Relaxed structures from a DFT study of the aqueous cleavage of the Si-O bond of Si(OSiH3)2F-OSiH3 (a cluster model of SiO2) by acid hydrolysis with H3O⁺; 3 further explicit waters

They can include metastable forms and fragments. Learned potentials proposed many of the starting structures.

The reactants' complex (1 F, 18 H, 7 O and 4 Si atoms, charge +1, singlet), relaxed in B3LYP-D4 in a continuum of water:
30
pbc="F F F"
F 2.868 0.074 -2.231
Si 1.431 0.216 -1.526
O 1.694 0.109 0.071
Si 1.857 1.074 1.422
O 0.859 1.655 -1.938
Si -0.321 2.743 -2.333
O 0.554 -1.018 -2.043
Si -0.843 -1.818 -2.414
O 0.986 -2.526 1.064
O -1.6 0.503 -0.079
O -0.869 -0.258 3.928
O -1.242 -1.395 1.64
H 2.976 2.02 1.213
H 2.137 0.17 2.556
H 0.596 1.816 1.643
H 0.288 3.751 -3.228
H -1.429 2.049 -3.025
H -0.812 3.394 -1.098
H -1.843 -0.86 -2.937
H -1.361 -2.491 -1.203
H -0.513 -2.824 -3.448
H -1.09 -0.94 2.543
H 0.916 -3.226 0.396
H 1.456 -1.792 0.625
H -2.495 0.509 -0.457
H -1.537 1.336 0.415
H 0.029 -0.432 4.257
H -0.918 0.709 3.848
H -1.399 -0.661 0.948
H -0.375 -1.887 1.392

The products' complex (1 F, 18 H, 7 O and 4 Si atoms, charge +1, singlet), relaxed in B3LYP-D4 in a continuum of water:
30
pbc="F F F"
F 1.321 3.136 0.33
Si 0.942 1.623 -0.046
O 2.074 1.021 -1.011
Si 2.837 0.938 -2.479
O -0.502 1.687 -0.751
Si -1.673 1.017 -1.708
O 0.63 -1.857 0.607
Si 1.677 -2.478 -0.538
O -1.914 -2.14 0.73
O 0.947 0.724 1.303
O -2.88 -0.181 1.891
O -0.875 1.164 3.175
H 3.541 2.217 -2.728
H 3.801 -0.18 -2.418
H 1.827 0.697 -3.535
H -1.741 1.779 -2.975
H -1.336 -0.399 -1.979
H -2.962 1.107 -0.986
H 3.072 -2.167 -0.151
H 1.44 -3.937 -0.554
H 1.388 -1.906 -1.874
H -2.271 -2.189 -0.176
H -1.052 2.104 3.348
H -0.896 -2.04 0.656
H 0.293 0.914 2.036
H 0.794 -0.94 0.953
H -3.31 0.431 1.272
H -2.326 -1.267 1.211
H -2.18 0.346 2.355
H -0.666 0.778 4.042

An intermediate (1 F, 18 H, 7 O and 4 Si atoms, charge +1, singlet), relaxed in B3LYP-D4 in a continuum of water:
30
pbc="F F F"
F -0.819 -0.562 2.101
Si -0.255 -0.89 0.552
O -1.431 -0.006 -0.199
Si -2.43 -0.207 -1.513
O 1.202 -0.176 0.763
Si 2.019 0.564 1.993
O -0.408 -2.515 0.661
Si -0.902 -3.61 1.796
O 1.408 0.943 -2.415
O 1.181 2.84 -0.655
O 0.38 -1.304 -1.331
O -1.025 2.658 0.461
H -3.659 0.566 -1.23
H -2.755 -1.641 -1.685
H -1.781 0.323 -2.733
H 3.323 0.999 1.445
H 1.271 1.741 2.492
H 2.241 -0.389 3.107
H -2.318 -3.373 2.162
H -0.762 -4.952 1.188
H -0.052 -3.52 3.007
H 0.917 1.149 -3.229
H 2.337 0.856 -2.692
H 1.258 2.11 -1.363
H 0.223 2.783 -0.17
H 1.26 3.702 -1.101
H 0.828 -0.534 -1.774
H 0.985 -2.061 -1.394
H -0.937 2.782 1.42
H -1.297 1.72 0.336
